Relaxed crystal structures

ZrIrBi (F-43m), relaxed in r2SCAN:
{"group": "F-43m", "cell": {"a": 6.443}, "sites": [["Zr", "4a", 0, 0, 0], ["Ir", "4c", 0.25, 0.25, 0.25], ["Bi", "4b", 0.5, 0.5, 0.5]]}

ZrAuTl (F-43m), relaxed in r2SCAN:
{"group": "F-43m", "cell": {"a": 6.516}, "sites": [["Zr", "4a", 0, 0, 0], ["Au", "4c", 0.25, 0.25, 0.25], ["Tl", "4b", 0.5, 0.5, 0.5]]}

ZrIrSb (F-43m), relaxed in r2SCAN:
{"group": "F-43m", "cell": {"a": 6.33}, "sites": [["Zr", "4a", 0, 0, 0], ["Ir", "4c", 0.25, 0.25, 0.25], ["Sb", "4b", 0.5, 0.5, 0.5]]}

ThZrPt (F-43m), relaxed in r2SCAN:
{"group": "F-43m", "cell": {"a": 6.849}, "sites": [["Zr", "4a", 0, 0, 0], ["Pt", "4c", 0.25, 0.25, 0.25], ["Th", "4b", 0.5, 0.5, 0.5]]}

ZrAuIn (F-43m), relaxed in r2SCAN:
{"group": "F-43m", "cell": {"a": 6.468}, "sites": [["Zr", "4a", 0, 0, 0], ["Au", "4c", 0.25, 0.25, 0.25], ["In", "4b", 0.5, 0.5, 0.5]]}

ZrHgCd (F-43m), relaxed in r2SCAN:
{"group": "F-43m", "cell": {"a": 6.568}, "sites": [["Zr", "4a", 0, 0, 0], ["Hg", "4c", 0.25, 0.25, 0.25], ["Cd", "4b", 0.5, 0.5, 0.5]]}

ZrCoBi (F-43m), relaxed in r2SCAN:
{"group": "F-43m", "cell": {"a": 6.184}, "sites": [["Zr", "4a", 0, 0, 0], ["Co", "4c", 0.25, 0.25, 0.25], ["Bi", "4b", 0.5, 0.5, 0.5]]}
